Relaxed structures from a DFT study of the aqueous cleavage of the Hf-N bond of Hf(NH2)3-NHHf(NH2)3 (a cluster model of a nitrogen-rich nitride of Hf) by OH⁻; 3 further explicit waters, hydrolysis

They can include metastable forms and fragments. Learned potentials proposed many of the starting structures.

The reactants' complex (20 H, 2 Hf, 7 N and 4 O atoms, charge -1, singlet), relaxed in B3LYP-D4 in a continuum of water:
33
pbc="F F F"
N -0.875 2.426 3.156
Hf -1.274 1.342 1.399
N -2.811 -0.134 1.443
N -0.115 -0.483 2.706
N 0.456 0.9 0.059
Hf 0.26 -0.805 -1.559
N 2.327 0.298 -2.199
N 1.925 -1.92 -0.022
N 0.825 -2.47 -2.76
O -2.091 2.659 0.314
O -1.894 2.585 -2.379
O -1.19 -1.719 -0.413
O -0.717 0.222 -2.823
H -1.092 3.407 3.331
H -0.488 2.032 4.015
H -3.742 0.012 1.051
H -2.893 -0.855 2.161
H -0.135 -1.366 2.19
H 0.869 -0.288 2.907
H 1.3 0.735 0.616
H 3.11 0.138 -1.56
H 2.636 -0.027 -3.118
H 2.147 -1.41 0.836
H 1.542 -2.821 0.277
H 1.449 -3.236 -2.506
H 0.574 -2.598 -3.742
H 2.221 1.313 -2.271
H -1.977 2.625 -1.384
H -1.457 1.699 -2.555
H -0.561 -0.665 3.609
H -1.809 -1.22 0.167
H 0.659 1.749 -0.476
H 2.82 -2.127 -0.472

The products' complex (20 H, 2 Hf, 7 N and 4 O atoms, charge -1, singlet), relaxed in B3LYP-D4 in a continuum of water:
33
pbc="F F F"
N 1.404 1.219 -1.66
Hf 1.636 -0.919 -2.041
N -0.34 -1.278 -2.751
N 1.439 -2.586 -0.64
N 3.442 -0.481 -0.482
Hf -1.214 0.103 1.521
N -1.861 0.712 -0.753
N -2.056 2.386 1.772
N -0.67 0.06 3.562
O 2.748 -1.216 -3.536
O -0.826 -1.767 0.843
O 0.54 0.975 0.982
O -3.214 -0.335 1.853
H 2.221 1.833 -1.636
H 0.672 1.733 -2.154
H -1.065 -1.792 -2.249
H -0.635 -1.22 -3.727
H 1.057 -3.469 -0.987
H -2.858 0.572 -0.934
H 4.004 0.334 -0.739
H -1.352 0.153 -1.456
H -1.663 1.691 -0.975
H -2.477 2.512 2.696
H -1.309 3.081 1.699
H 0.247 0.302 3.94
H -1.274 -0.185 4.346
H -0.008 -2.039 0.336
H -3.984 0.243 1.913
H 3.07 -0.292 0.453
H 2.146 -2.834 0.054
H 0.86 1.113 0.042
H 4.092 -1.265 -0.386
H -2.771 2.658 1.092
